Relaxed structures from a DFT study of the reaction Si-N + CH3OH → Si-OCH3 + H-N of one molecule with one Si-N bond in hydrogenated amorphous silicon nitride (SiN:H) with 20% H (modelled as Si44N62H26)

They can include metastable forms, forms that only their symmetry keeps from distorting, and reference structures, such as a clean host or a free molecule. Many lattices were held, and may come from another functional. Learned potentials proposed many of the starting structures, and made any amorphous part.

A cell of the film with the gas or its products, at a minimum along the reaction's path (1 C, 30 H, 62 N, 1 O and 44 Si atoms), relaxed in r2SCAN+rVV10:
138
Lattice="10.9457 0.0126 0.1342 0.0137 10.8447 -0.291 0.1327 -0.2902 11.6509" pbc="T T T"
Si 1.999 7.418 -0.076
Si 4.738 0.765 0.042
N 9.855 9.228 -0.034
N 4.438 4.078 0.243
N 3.466 6.451 0.226
N 9.398 6.463 0.289
N 6.467 6.586 0.337
N 0.835 3.21 0.463
Si 6.077 3.365 0.509
H 1.829 3.029 0.663
Si 7.892 5.675 0.737
H 7.939 0.02 0.923
Si 10.951 1.771 1.099
Si 10.118 7.897 1.05
N 1.112 0.422 1.195
N 0.914 7.558 1.25
N 4.988 8.722 1.167
Si 3.776 5.281 1.459
N 4.682 0.616 1.751
Si 5.844 7.365 1.752
H 3.175 2.611 1.892
Si 4.406 9.957 2.243
N 5.798 3.225 2.296
H 1.905 4.115 2.284
H 9.368 8.021 2.29
H 7.459 8.835 2.331
H 8.987 1.984 2.377
N 7.725 5.249 2.426
Si 4.39 2.146 2.546
N 5.055 5.956 2.484
N 2.753 9.632 2.485
Si 1.438 10.714 2.473
N 9.993 2.033 2.562
N 2.567 4.832 2.574
H 8.459 4.587 2.683
Si 1.628 8.28 2.679
H 10.655 5.559 2.872
N 6.948 8.117 2.857
N 0.374 9.437 2.98
Si 6.182 4.76 3.097
N 1.202 1.193 3.79
N 2.266 7.191 3.814
N 5.173 10.091 3.808
H 10.534 4.108 3.905
C 10.442 5.19 3.883
Si 10.429 1.435 4.145
H 9.184 7.633 4.092
N 3.936 1.796 4.175
Si 2.311 5.372 4.218
H 9.456 5.523 4.203
Si 6.227 8.812 4.264
N 9.271 0.112 4.407
H 4.742 7.051 4.499
H 2.737 7.739 4.539
Si 10.34 9.596 4.45
O 0.46 5.708 4.69
H 0.235 6.668 4.799
Si 5.117 0.792 4.931
Si 2.308 2.056 4.854
N 1.953 3.724 4.945
N 6.223 4.664 4.853
N 9.643 8.091 4.889
N 6.679 1.525 4.951
N 5.52 7.444 5.041
H 3.374 5.672 5.224
N 7.317 9.501 5.373
Si 7.888 0.306 5.469
H 8.793 4.303 5.569
Si 6.723 3.167 5.659
N 0.243 9.977 5.747
N 10.614 1.953 5.807
N 8.381 3.418 5.832
H 1.354 3.847 5.764
Si 6.305 6.169 5.878
H 3.071 9.555 5.943
Si 8.408 8.316 6.1
N 2.078 1.201 6.43
H 0.279 9.239 6.443
N 7.88 6.719 6.478
N 4.684 0.768 6.567
Si 0.444 0.711 6.65
Si 9.314 2.379 6.795
H 5.359 8.873 6.826
Si 3.206 0.01 6.922
N 8.381 0.885 7.023
H 9.886 5.202 6.997
H 2.914 6.426 7.186
N 6.015 3.178 7.28
N 5.555 5.928 7.394
N 8.926 9.027 7.553
Si 8.832 5.891 7.774
N 5.193 8.717 7.816
Si 5.188 1.804 7.882
H 9.851 3.041 7.974
H 0.978 5.3 7.985
N 3.068 6.662 8.173
Si 8.966 -0.172 8.293
N 10.561 0.503 8.345
Si 6.191 4.627 8.287
Si 4.731 7.157 8.339
H 7.692 2.438 8.449
H 8.566 8.513 8.361
N 3.309 -0.155 8.63
N 7.86 4.853 8.747
H 10.263 7.529 8.748
N 6.027 0.594 8.764
Si 4.979 10.121 8.758
Si 1.921 5.729 9.041
N 9.66 6.758 9.026
N 4.038 2.42 9.068
H 1.466 9.579 9.161
N 7.984 2.325 9.415
Si 2.896 1.251 9.56
N 1.311 1.939 9.577
N 5.285 4.716 9.719
N 8.311 10.551 9.67
Si 0.18 0.695 9.792
N 1.026 10.098 9.918
Si 7.118 0.992 10.008
Si 8.542 3.782 10.018
N 2.35 4.335 10.004
N 5.032 7.334 10.019
Si 3.974 3.742 10.163
N 10.299 4.195 10.177
N 1.047 6.584 10.299
Si 0.925 3.393 10.427
Si 10.355 5.955 10.414
N 5.248 9.922 10.465
Si 5.226 5.944 10.944
H 10.8 9.004 10.976
N 3.248 0.753 11.17
Si 4.573 8.534 11.156
N 2.849 8.701 11.246
Si 2.129 10.278 11.234
Si 9.104 10.373 11.226
N 10.145 0.955 11.375
N 6.192 1.543 11.379
N 7.719 3.883 11.574

A cell of the film with the gas or its products, at a minimum along the reaction's path (1 C, 30 H, 62 N, 1 O and 44 Si atoms), relaxed in r2SCAN+rVV10:
138
Lattice="10.9457 0.0126 0.1342 0.0137 10.8447 -0.291 0.1327 -0.2902 11.6509" pbc="T T T"
Si 2.029 7.453 -0.099
Si 4.732 0.796 0.036
N 9.883 9.255 -0.042
N 3.514 6.487 0.132
N 4.456 4.06 0.186
N 9.403 6.5 0.255
N 6.485 6.637 0.282
N 0.888 3.192 0.456
Si 6.089 3.386 0.487
H 1.886 2.973 0.603
Si 7.904 5.72 0.724
H 7.971 0.048 0.917
Si 0.061 1.728 0.959
Si 10.131 7.911 1.028
N 5.014 8.757 1.138
N 1.173 0.386 1.214
N 0.936 7.558 1.233
Si 3.852 5.303 1.331
N 4.612 0.629 1.749
Si 5.881 7.396 1.724
H 3.153 2.643 1.865
H 1.848 4.312 2.004
Si 4.386 9.949 2.241
H 9.018 1.967 2.324
N 5.786 3.277 2.269
H 0.101 5.64 2.326
H 9.392 8.018 2.278
H 7.447 8.921 2.318
H 9.808 4.385 2.397
N 2.63 4.843 2.391
N 7.676 5.388 2.406
N 5.037 6.003 2.426
N 10.02 1.942 2.52
Si 4.366 2.194 2.519
Si 1.464 10.65 2.5
N 2.752 9.496 2.568
Si 1.542 8.179 2.75
N 6.951 8.195 2.847
C 10.541 4.873 3.029
N 0.362 9.408 3.017
Si 6.18 4.817 3.066
H 8.391 5.601 3.104
H 0.3 4.099 3.223
N 1.221 1.171 3.793
N 5.165 10.161 3.792
Si 2.508 5.287 4.035
N 1.767 6.929 3.98
Si 10.438 1.438 4.121
H 9.143 7.696 4.117
N 3.927 1.899 4.172
O 9.85 5.414 4.167
Si 6.221 8.884 4.255
N 9.27 0.143 4.421
H 10.334 6.179 4.533
H 4.704 7.141 4.536
Si 10.324 9.625 4.482
H 3.766 5.538 4.747
Si 2.286 2.119 4.836
N 6.245 4.727 4.816
Si 5.119 0.87 4.906
N 6.687 1.59 4.924
N 1.895 3.841 4.873
H 1.836 7.411 4.885
N 9.585 8.162 4.915
N 5.527 7.505 5.025
H 8.895 4.232 5.276
N 7.282 9.578 5.389
Si 7.882 0.368 5.467
H 1.083 3.969 5.481
Si 6.759 3.236 5.628
N 10.631 2.018 5.77
N 8.403 3.523 5.83
N 0.275 10.022 5.753
Si 6.322 6.222 5.851
H 3.072 9.64 5.891
Si 8.37 8.385 6.117
N 2.082 1.288 6.419
N 4.693 0.837 6.543
N 7.863 6.787 6.494
H 0.177 9.332 6.495
Si 0.451 0.771 6.637
Si 9.327 2.459 6.76
H 5.351 8.944 6.778
Si 3.213 0.081 6.893
H 9.911 5.273 6.949
N 8.396 0.96 7.012
H 2.923 6.432 7.175
N 6.05 3.228 7.251
N 5.548 5.962 7.353
N 8.922 9.098 7.552
Si 8.85 5.933 7.739
N 5.185 8.774 7.765
Si 5.219 1.857 7.856
H 9.871 3.077 7.961
H 0.991 5.33 7.975
N 3.077 6.697 8.153
Si 8.969 -0.103 8.287
N 10.571 0.554 8.332
Si 6.215 4.676 8.254
Si 4.741 7.211 8.287
H 7.732 2.455 8.444
H 8.619 8.571 8.374
N 3.319 -0.103 8.599
N 6.045 0.638 8.743
N 7.882 4.901 8.735
H 10.321 7.537 8.704
Si 4.988 10.169 8.727
N 4.063 2.467 9.038
Si 1.934 5.76 9.03
N 9.687 6.796 8.996
H 1.507 9.607 9.137
N 7.979 2.37 9.425
Si 2.918 1.3 9.533
N 1.33 1.972 9.553
N 5.299 4.777 9.68
N 8.327 10.6 9.669
Si 0.211 0.717 9.772
N 1.053 10.117 9.893
Si 7.122 1.024 10.007
Si 8.549 3.827 10.014
N 2.364 4.365 9.991
N 5.073 7.414 9.955
Si 3.999 3.788 10.128
N 10.316 4.225 10.179
N 1.064 6.622 10.285
Si 0.943 3.414 10.42
Si 10.37 5.991 10.388
N 5.253 9.972 10.438
Si 5.277 6.031 10.864
H 10.828 9.032 10.966
N 3.253 0.792 11.143
Si 4.602 8.576 11.128
N 2.878 8.732 11.235
Si 2.156 10.299 11.211
Si 9.13 10.401 11.216
N 10.199 0.956 11.365
N 6.21 1.55 11.393
N 7.724 3.92 11.578

A cell of the film with the gas or its products, at a minimum along the reaction's path (1 C, 30 H, 62 N, 1 O and 44 Si atoms), relaxed in r2SCAN+rVV10:
138
Lattice="10.9457 0.0126 0.1342 0.0137 10.8447 -0.291 0.1327 -0.2902 11.6509" pbc="T T T"
N 9.838 9.235 -0.069
Si 4.765 0.728 0.044
Si 1.96 7.412 -0.04
N 4.482 4.181 0.221
N 3.377 6.426 0.311
N 9.379 6.468 0.279
N 0.814 3.267 0.438
N 6.435 6.554 0.37
Si 6.093 3.366 0.5
H 1.798 3.043 0.647
Si 7.884 5.673 0.749
H 7.935 0.03 0.913
Si 10.069 7.917 1.033
N 1.091 0.516 1.122
Si 10.907 1.831 1.054
N 4.921 8.676 1.201
N 0.862 7.585 1.279
Si 3.745 5.275 1.531
N 4.748 0.584 1.747
H 3.229 2.583 1.831
Si 5.814 7.338 1.778
H 1.739 4.306 2.18
H 9.287 8.061 2.247
Si 4.367 9.95 2.238
N 5.804 3.215 2.285
H 7.413 8.832 2.345
H 8.965 2.012 2.365
N 7.725 5.271 2.444
N 2.683 9.75 2.392
Si 4.417 2.104 2.528
N 9.973 2.059 2.538
N 5.033 5.93 2.528
N 2.551 4.734 2.642
Si 1.52 8.46 2.63
Si 1.362 -0.01 2.686
H 8.528 4.763 2.815
N 0.248 9.594 2.843
N 6.909 8.112 2.873
H 10.71 5.721 3.019
Si 6.191 4.745 3.106
N 1.177 1.271 3.757
N 5.094 10.041 3.824
H 10.548 4.174 3.878
C 10.64 5.26 4.016
H 9.094 7.586 4.021
N 2.158 7.696 3.991
Si 10.395 1.478 4.14
N 3.926 1.708 4.136
Si 2.316 4.913 4.349
Si 6.182 8.794 4.277
Si 10.222 9.626 4.338
N 9.196 0.184 4.382
H 9.754 5.649 4.523
H 4.654 7.077 4.584
H 1.499 7.168 4.563
H 2.673 8.372 4.553
O 0.82 5.57 4.678
N 9.528 8.135 4.766
Si 5.098 0.742 4.934
Si 2.346 1.855 4.904
N 6.217 4.641 4.858
N 6.636 1.508 4.951
H 3.355 5.732 4.972
N 5.489 7.429 5.064
N 2.191 3.486 5.275
N 7.257 9.518 5.382
Si 7.846 0.314 5.475
H 8.802 4.247 5.505
Si 6.716 3.142 5.654
N 0.109 9.932 5.659
N 10.633 1.92 5.827
N 8.386 3.371 5.798
Si 6.293 6.154 5.879
H 1.508 3.634 6.017
Si 8.388 8.319 6.052
H 3.159 9.376 6.064
H 0.343 9.118 6.22
N 2.063 0.962 6.411
N 7.867 6.717 6.456
Si 0.402 0.61 6.628
N 4.659 0.72 6.57
Si 9.318 2.357 6.794
H 5.51 8.818 6.905
Si 3.237 -0.13 6.97
N 8.366 0.877 7.027
H 9.883 5.205 6.968
H 2.853 6.537 7.183
N 6.013 3.142 7.272
N 5.542 5.9 7.391
N 8.89 9.003 7.528
Si 8.831 5.892 7.749
Si 5.177 1.769 7.872
N 5.245 8.671 7.876
H 9.84 3.03 7.972
H 0.957 5.341 7.987
Si 8.963 10.64 7.989
N 3.055 6.692 8.175
N 10.555 0.452 8.332
Si 6.195 4.598 8.269
H 8.471 8.498 8.312
H 7.695 2.427 8.437
Si 4.732 7.116 8.373
N 3.345 10.626 8.382
N 7.862 4.84 8.718
H 10.21 7.558 8.749
N 6.017 0.57 8.773
Si 5.005 10.078 8.799
N 4.018 2.388 9.043
Si 1.909 5.754 9.039
N 9.647 6.753 9.014
H 1.437 9.553 9.161
N 7.974 2.327 9.408
Si 2.899 1.212 9.563
N 1.314 1.923 9.574
N 5.294 4.671 9.696
N 8.296 10.541 9.655
Si 0.169 0.688 9.774
N 1.025 10.102 9.912
Si 7.118 0.995 9.997
Si 8.537 3.785 10.002
N 2.353 4.336 9.961
Si 3.967 3.722 10.117
N 4.964 7.24 10.074
N 10.292 4.198 10.154
N 1.031 6.575 10.32
Si 0.923 3.402 10.39
Si 10.338 5.957 10.404
N 5.265 9.863 10.499
H 10.783 9 10.941
Si 5.175 5.83 11.006
N 3.278 0.734 11.171
Si 4.544 8.482 11.178
Si 2.127 10.281 11.225
Si 9.091 10.384 11.208
N 10.112 0.981 11.336
N 2.819 8.69 11.253
N 6.185 1.544 11.367
N 7.727 3.884 11.57

A cell of the film after the reaction (1 C, 30 H, 62 N, 1 O and 44 Si atoms), relaxed in r2SCAN+rVV10:
138
Lattice="10.9457 0.0126 0.1342 0.0137 10.8447 -0.291 0.1327 -0.2902 11.6509" pbc="T T T"
N 9.838 9.235 -0.068
Si 4.765 0.729 0.044
Si 1.961 7.411 -0.042
N 4.48 4.174 0.221
N 3.38 6.425 0.308
N 9.38 6.467 0.279
N 0.811 3.268 0.438
N 6.436 6.556 0.368
Si 6.093 3.366 0.5
H 1.795 3.043 0.648
Si 7.885 5.673 0.748
H 7.933 0.027 0.912
Si 10.071 7.915 1.034
N 1.088 0.516 1.12
Si 10.903 1.831 1.053
N 4.92 8.676 1.199
N 0.865 7.583 1.279
Si 3.748 5.273 1.527
N 4.751 0.586 1.747
H 3.228 2.58 1.831
Si 5.814 7.339 1.777
H 1.74 4.305 2.178
H 9.289 8.058 2.248
Si 4.367 9.952 2.236
N 5.804 3.216 2.286
H 7.413 8.833 2.345
H 8.962 2.014 2.365
N 7.725 5.272 2.444
N 2.684 9.755 2.384
Si 4.417 2.106 2.529
N 9.97 2.06 2.538
N 5.034 5.93 2.525
N 2.552 4.734 2.639
Si 1.525 8.461 2.628
Si 1.36 -0.01 2.684
H 8.529 4.763 2.814
N 0.251 9.591 2.844
N 6.908 8.113 2.872
H 10.696 5.69 3.029
Si 6.192 4.745 3.106
N 1.174 1.27 3.757
N 5.091 10.041 3.825
H 10.557 4.163 3.929
C 10.643 5.253 4.037
H 9.095 7.584 4.021
N 2.18 7.703 3.985
Si 10.392 1.477 4.139
N 3.925 1.71 4.137
Si 2.319 4.916 4.345
Si 6.18 8.794 4.277
Si 10.223 9.624 4.338
N 9.195 0.181 4.381
H 9.761 5.648 4.547
H 2.699 8.384 4.538
H 4.654 7.076 4.58
H 1.526 7.179 4.566
O 0.832 5.59 4.675
N 9.527 8.133 4.766
Si 5.096 0.743 4.935
Si 2.342 1.856 4.902
N 6.217 4.64 4.857
N 6.635 1.507 4.951
H 3.365 5.725 4.967
N 5.488 7.428 5.063
N 2.179 3.487 5.267
N 7.255 9.517 5.382
Si 7.845 0.313 5.474
H 8.799 4.247 5.508
Si 6.715 3.141 5.654
N 0.109 9.931 5.659
N 10.63 1.919 5.827
N 8.385 3.37 5.798
Si 6.292 6.154 5.878
H 1.496 3.636 6.01
Si 8.388 8.317 6.051
H 3.156 9.377 6.066
H 0.351 9.117 6.217
N 2.062 0.963 6.41
N 7.866 6.716 6.455
Si 0.401 0.609 6.627
N 4.657 0.72 6.57
Si 9.316 2.355 6.795
H 5.511 8.822 6.904
Si 3.235 -0.128 6.97
N 8.365 0.875 7.027
H 9.882 5.203 6.969
H 2.85 6.54 7.182
N 6.011 3.142 7.272
N 5.541 5.901 7.391
N 8.89 9.001 7.527
Si 8.829 5.892 7.749
Si 5.176 1.769 7.873
N 5.243 8.674 7.874
H 9.839 3.029 7.971
H 0.956 5.341 7.987
Si 8.962 10.639 7.988
N 3.052 6.695 8.174
N 10.554 0.452 8.331
Si 6.193 4.598 8.27
H 8.469 8.497 8.311
H 7.693 2.429 8.437
Si 4.731 7.118 8.371
N 3.343 10.627 8.383
N 7.86 4.84 8.719
H 10.208 7.558 8.749
N 6.016 0.571 8.773
Si 5.004 10.08 8.798
N 4.016 2.388 9.043
Si 1.909 5.754 9.038
N 9.646 6.753 9.014
H 1.436 9.554 9.161
N 7.975 2.327 9.407
Si 2.898 1.213 9.565
N 1.313 1.922 9.575
N 5.291 4.673 9.696
N 8.296 10.54 9.654
Si 0.167 0.688 9.774
N 1.023 10.102 9.912
Si 7.118 0.994 9.996
Si 8.537 3.785 10.002
N 2.352 4.336 9.96
Si 3.966 3.722 10.119
N 4.964 7.244 10.071
N 10.291 4.198 10.154
N 1.03 6.575 10.319
Si 0.921 3.402 10.39
Si 10.338 5.957 10.404
N 5.264 9.865 10.498
H 10.783 9 10.942
Si 5.176 5.834 11.003
N 3.278 0.734 11.173
Si 4.543 8.484 11.177
Si 2.125 10.281 11.225
Si 9.09 10.382 11.208
N 10.109 0.982 11.336
N 2.818 8.689 11.252
N 6.187 1.544 11.366
N 7.726 3.884 11.57

A cell of the film with the gas or its products, at a minimum along the reaction's path (1 C, 30 H, 62 N, 1 O and 44 Si atoms), relaxed in r2SCAN+rVV10:
138
Lattice="10.9457 0.0126 0.1342 0.0137 10.8447 -0.291 0.1327 -0.2902 11.6509" pbc="T T T"
Si 1.994 7.362 -0.077
Si 4.746 0.688 0.042
N 9.852 9.187 -0.035
N 4.418 3.987 0.227
N 3.453 6.375 0.206
N 9.378 6.42 0.279
N 6.442 6.511 0.32
N 0.877 3.162 0.455
Si 6.062 3.295 0.499
H 1.871 2.953 0.627
Si 7.885 5.614 0.74
H 7.951 -0.01 0.942
Si 0.039 1.719 0.979
Si 10.107 7.851 1.034
N 1.141 0.378 1.214
N 0.897 7.516 1.239
N 4.98 8.635 1.173
Si 3.75 5.193 1.432
N 4.683 0.526 1.746
Si 5.816 7.259 1.751
H 3.192 2.557 1.935
H 1.735 4.215 2.123
Si 4.397 9.869 2.249
N 5.814 3.157 2.284
H 9.371 7.976 2.286
H 7.466 8.702 2.323
H 9.053 2.135 2.399
N 7.72 5.224 2.437
Si 4.411 2.055 2.549
N 2.509 4.762 2.509
N 5.002 5.86 2.483
N 2.743 9.539 2.521
Si 1.454 10.662 2.494
N 10.053 2.023 2.583
Si 1.567 8.211 2.699
N 6.945 8 2.861
H 8.08 5.962 3.038
H 10.638 6.026 3.048
N 0.356 9.412 2.984
Si 6.173 4.683 3.09
H 10.129 4.327 3.229
N 1.233 1.165 3.806
C 10.345 5.255 3.759
N 5.192 9.998 3.796
N 2.034 7.074 3.865
H 9.277 7.555 4.136
Si 10.45 1.407 4.162
N 3.972 1.646 4.162
Si 2.312 5.287 4.157
Si 6.24 8.735 4.263
N 9.287 0.097 4.424
H 9.5 5.587 4.362
O 0.508 5.051 4.526
Si 10.338 9.564 4.468
H 4.682 7.036 4.578
H 2.351 7.596 4.687
N 6.23 4.603 4.846
Si 5.151 0.684 4.934
Si 2.38 1.935 4.884
N 9.627 8.094 4.923
N 6.69 1.459 4.951
H 0.589 4.151 4.966
N 2.273 3.63 5.097
H 3.41 5.659 5.104
N 5.521 7.385 5.054
N 7.307 9.46 5.376
Si 7.902 0.26 5.475
H 8.808 4.2 5.455
Si 6.731 3.101 5.65
N 10.65 1.94 5.825
N 8.387 3.365 5.836
N 0.249 9.952 5.755
Si 6.303 6.104 5.879
H 3.09 9.453 5.953
H 2.59 3.814 6.053
Si 8.4 8.275 6.111
H 0.302 9.196 6.431
N 2.115 1.108 6.454
N 7.873 6.668 6.474
N 4.707 0.67 6.57
Si 0.465 0.675 6.671
Si 9.327 2.338 6.804
H 5.432 8.815 6.832
Si 3.232 -0.095 6.936
N 8.398 0.842 7.031
H 9.885 5.145 6.981
H 2.857 6.462 7.17
N 6.021 3.108 7.271
N 5.546 5.853 7.388
N 8.904 8.984 7.569
Si 8.834 5.832 7.762
N 5.216 8.651 7.811
Si 5.204 1.725 7.876
H 9.844 2.992 7.994
H 0.971 5.263 7.973
Si 8.989 10.626 8.013
N 3.058 6.629 8.161
Si 6.195 4.558 8.283
Si 4.728 7.097 8.324
N 10.571 0.457 8.36
H 8.554 8.47 8.381
N 3.34 10.603 8.353
H 7.71 2.376 8.454
N 7.861 4.798 8.749
H 10.269 7.465 8.73
N 6.043 0.523 8.769
Si 5.001 10.046 8.766
N 4.043 2.347 9.05
Si 1.916 5.685 9.029
N 9.663 6.698 9.015
H 1.467 9.518 9.178
N 7.97 2.28 9.43
Si 2.909 1.177 9.556
N 1.328 1.878 9.579
N 5.283 4.647 9.711
N 8.33 10.513 9.686
Si 0.19 0.642 9.807
N 1.031 10.043 9.933
Si 7.124 0.935 10.016
Si 8.536 3.732 10.032
N 2.355 4.28 9.97
N 5.012 7.27 10.005
Si 3.973 3.671 10.145
N 10.298 4.138 10.188
N 1.043 6.527 10.298
Si 0.936 3.339 10.416
Si 10.35 5.901 10.409
N 5.264 9.846 10.471
Si 5.214 5.882 10.926
H 10.798 8.964 10.976
N 3.261 0.686 11.168
Si 4.575 8.463 11.159
Si 2.139 10.221 11.246
Si 9.113 10.342 11.245
N 2.852 8.643 11.258
N 10.168 0.913 11.396
N 6.193 1.471 11.383
N 7.708 3.82 11.597

A cell of the film with the gas or its products, at a minimum along the reaction's path (1 C, 30 H, 62 N, 1 O and 44 Si atoms), relaxed in r2SCAN+rVV10:
138
Lattice="10.9457 0.0126 0.1342 0.0137 10.8447 -0.291 0.1327 -0.2902 11.6509" pbc="T T T"
Si 1.98 7.385 -0.099
N 9.828 9.196 -0.075
Si 4.748 0.717 0.056
N 4.413 4.019 0.233
N 3.441 6.398 0.201
N 9.374 6.425 0.268
N 6.431 6.532 0.343
N 0.817 3.207 0.437
Si 6.061 3.32 0.512
H 1.805 3.013 0.655
Si 7.872 5.636 0.736
H 7.933 -0.009 0.933
Si 10.077 7.873 1.009
Si 10.924 1.774 1.081
N 1.101 0.449 1.169
N 0.876 7.569 1.209
N 4.936 8.659 1.188
Si 3.745 5.226 1.432
N 4.692 0.574 1.761
Si 5.807 7.305 1.762
H 3.155 2.599 1.969
H 1.695 4.313 2.152
H 9.328 8.022 2.245
Si 4.373 9.918 2.244
N 5.781 3.177 2.302
H 7.412 8.789 2.322
H 8.987 1.968 2.394
N 7.691 5.242 2.428
N 2.701 9.677 2.444
Si 1.402 10.77 2.449
N 2.48 4.859 2.514
N 5.009 5.89 2.487
N 9.995 2.012 2.567
Si 4.378 2.088 2.573
Si 1.545 8.361 2.601
H 8.493 4.74 2.808
N 6.915 8.067 2.854
N 0.304 9.504 2.915
Si 6.164 4.71 3.096
H 10.597 6.067 3.063
H 10.352 4.331 3.338
N 1.2 1.237 3.792
C 10.495 5.299 3.84
N 2.174 7.332 3.767
N 5.125 10.005 3.816
Si 2.172 5.625 4.034
H 9.096 7.519 4.048
Si 10.415 1.435 4.169
N 3.937 1.664 4.19
Si 6.199 8.75 4.266
N 9.223 0.132 4.401
H 9.616 5.554 4.44
Si 10.232 9.558 4.37
H 4.717 6.992 4.505
H 2.591 7.869 4.529
O 0.667 5.227 4.565
N 9.516 8.08 4.789
N 6.215 4.598 4.853
Si 5.114 0.689 4.953
N 6.649 1.461 4.965
Si 2.353 1.789 4.966
N 5.503 7.375 5.04
H 3.21 5.609 5.081
N 2.344 3.429 5.431
N 7.258 9.474 5.387
Si 7.862 0.268 5.483
H 8.824 4.193 5.501
Si 6.727 3.099 5.652
N 8.4 3.321 5.797
N 11.023 9.877 5.842
N 10.666 1.877 5.857
H 3.229 3.681 5.872
Si 6.299 6.108 5.873
H 1.571 3.725 6.022
Si 8.382 8.273 6.069
H 3.187 9.28 6.07
H 0.349 9.05 6.251
N 2.062 0.839 6.436
N 7.859 6.672 6.467
N 4.664 0.656 6.587
Si 0.401 0.54 6.663
Si 3.267 10.62 6.695
Si 9.333 2.314 6.805
H 5.572 8.848 6.889
N 8.378 0.835 7.036
H 9.87 5.149 6.968
H 2.844 6.52 7.174
N 5.997 3.11 7.266
N 5.531 5.861 7.382
N 8.859 8.959 7.552
Si 8.823 5.843 7.749
N 5.254 8.667 7.837
Si 5.179 1.725 7.877
H 9.835 2.99 7.988
H 0.976 5.288 7.952
Si 8.954 10.596 8.008
N 3.057 6.666 8.166
Si 6.179 4.563 8.277
Si 4.735 7.113 8.328
H 8.434 8.456 8.334
N 10.545 0.399 8.361
H 7.715 2.367 8.441
N 3.354 10.574 8.402
N 7.846 4.801 8.725
H 10.196 7.517 8.743
N 6.031 0.54 8.776
Si 5.019 10.052 8.803
N 4.02 2.352 9.047
Si 1.913 5.703 9.017
N 9.643 6.705 9.008
H 1.446 9.515 9.188
N 7.97 2.288 9.419
Si 2.897 1.173 9.561
N 1.309 1.877 9.567
N 5.27 4.658 9.709
N 8.291 10.506 9.674
Si 0.168 0.643 9.795
N 1.025 10.061 9.936
Si 7.116 0.958 10.015
Si 8.524 3.747 10.01
N 2.343 4.29 9.955
N 5.013 7.284 10.014
Si 3.959 3.681 10.142
N 10.285 4.153 10.157
N 1.033 6.537 10.284
Si 0.917 3.353 10.391
Si 10.339 5.912 10.394
N 5.275 9.863 10.506
Si 5.203 5.891 10.933
H 10.781 8.982 10.946
N 3.263 0.71 11.178
Si 4.561 8.479 11.166
N 2.839 8.665 11.241
Si 2.13 10.251 11.244
Si 9.085 10.347 11.224
N 10.121 0.933 11.364
N 6.191 1.501 11.384
N 7.701 3.846 11.571

A cell of the film after the reaction (1 C, 30 H, 62 N, 1 O and 44 Si atoms), relaxed in r2SCAN+rVV10:
138
Lattice="10.9457 0.0126 0.1342 0.0137 10.8447 -0.291 0.1327 -0.2902 11.6509" pbc="T T T"
Si 2.01 7.341 -0.068
N 9.853 9.156 0.005
Si 4.764 0.69 0.08
N 3.481 6.357 0.21
N 4.418 3.946 0.266
N 9.405 6.391 0.32
N 6.457 6.496 0.337
N 0.823 3.162 0.474
Si 6.075 3.279 0.533
H 1.808 2.961 0.696
H 7.947 10.791 0.669
Si 7.906 5.6 0.78
Si 10.919 1.731 1.113
Si 10.119 7.823 1.091
N 1.093 0.405 1.196
N 4.965 8.629 1.198
N 0.931 7.521 1.262
Si 3.775 5.182 1.444
N 4.744 0.563 1.79
Si 5.824 7.256 1.759
H 3.186 2.574 2.013
H 1.719 4.285 2.193
N 5.829 3.155 2.324
H 7.483 8.697 2.33
Si 4.425 9.899 2.255
H 8.99 2.033 2.428
H 9.401 7.929 2.353
N 2.751 9.693 2.424
N 2.506 4.839 2.533
N 7.748 5.222 2.476
N 5.029 5.845 2.501
Si 1.425 10.736 2.47
N 9.995 1.949 2.596
Si 4.419 2.072 2.604
Si 1.647 8.344 2.618
H 10.663 4.807 2.895
N 6.937 8.005 2.852
N 0.378 9.44 2.982
Si 6.209 4.677 3.121
H 8.199 5.901 3.089
N 2.463 7.375 3.717
N 1.205 1.187 3.818
N 5.167 9.968 3.837
C 10.626 4.839 3.992
Si 2.251 5.698 4.01
Si 10.417 1.369 4.188
N 3.96 1.665 4.233
H 9.642 5.216 4.282
Si 6.25 8.698 4.267
N 9.26 0.039 4.439
H 10.755 3.827 4.385
O 0.647 5.695 4.409
H 3.003 7.917 4.388
Si 10.3 9.498 4.435
H 4.835 6.894 4.451
N 9.539 8.016 4.816
N 6.248 4.562 4.88
H 10.207 7.24 4.867
Si 5.137 0.656 4.98
N 6.681 1.415 4.993
Si 2.351 1.788 4.966
N 5.554 7.322 5.047
H 3.246 5.576 5.096
N 2.16 3.461 5.329
N 7.323 9.402 5.385
Si 7.893 0.208 5.512
H 8.844 4.119 5.522
Si 6.744 3.058 5.689
H 3.008 3.798 5.785
N 0.203 9.822 5.753
N 10.653 1.823 5.877
N 8.401 3.291 5.896
Si 6.336 6.062 5.907
H 1.384 3.633 5.968
Si 8.414 8.197 6.088
H 3.162 9.3 6.062
H 0.195 9.068 6.432
N 2.093 0.898 6.475
N 7.904 6.601 6.509
N 4.691 0.619 6.614
Si 0.438 0.521 6.695
Si 3.27 10.622 6.71
Si 9.34 2.253 6.858
H 5.55 8.822 6.888
H 9.907 5.089 7.04
N 8.39 0.772 7.07
H 2.833 6.501 7.203
N 6.005 3.076 7.3
N 5.557 5.831 7.411
N 8.874 8.902 7.58
Si 8.846 5.785 7.806
N 5.249 8.638 7.841
Si 5.192 1.691 7.911
H 9.88 2.916 8.034
H 0.985 5.247 7.992
Si 8.972 10.538 8.041
N 3.068 6.621 8.193
Si 6.192 4.528 8.312
Si 4.743 7.082 8.339
N 10.564 0.349 8.385
H 8.455 8.403 8.367
N 3.359 10.551 8.419
H 7.707 2.363 8.491
N 6.049 0.504 8.8
N 7.857 4.756 8.78
H 10.205 7.478 8.794
Si 5.025 10.022 8.817
N 4.035 2.314 9.085
Si 1.928 5.661 9.053
N 9.658 6.663 9.059
H 1.452 9.474 9.219
N 8 2.244 9.455
Si 2.905 1.139 9.596
N 1.315 1.838 9.601
N 5.276 4.625 9.739
N 8.31 10.451 9.706
Si 0.175 0.6 9.827
Si 7.139 0.909 10.04
N 2.354 4.248 9.992
N 5.031 7.266 10.02
N 1.033 10.019 9.969
Si 8.541 3.704 10.065
Si 3.971 3.642 10.181
N 10.298 4.116 10.203
N 1.053 6.496 10.324
Si 0.928 3.311 10.431
Si 10.359 5.876 10.445
N 5.283 9.837 10.522
Si 5.234 5.879 10.935
H 10.801 8.935 11.021
N 3.27 0.67 11.214
Si 4.576 8.451 11.181
N 2.854 8.624 11.261
Si 2.137 10.209 11.277
Si 9.099 10.295 11.266
N 10.124 0.891 11.391
N 6.211 1.465 11.4
N 7.717 3.806 11.63
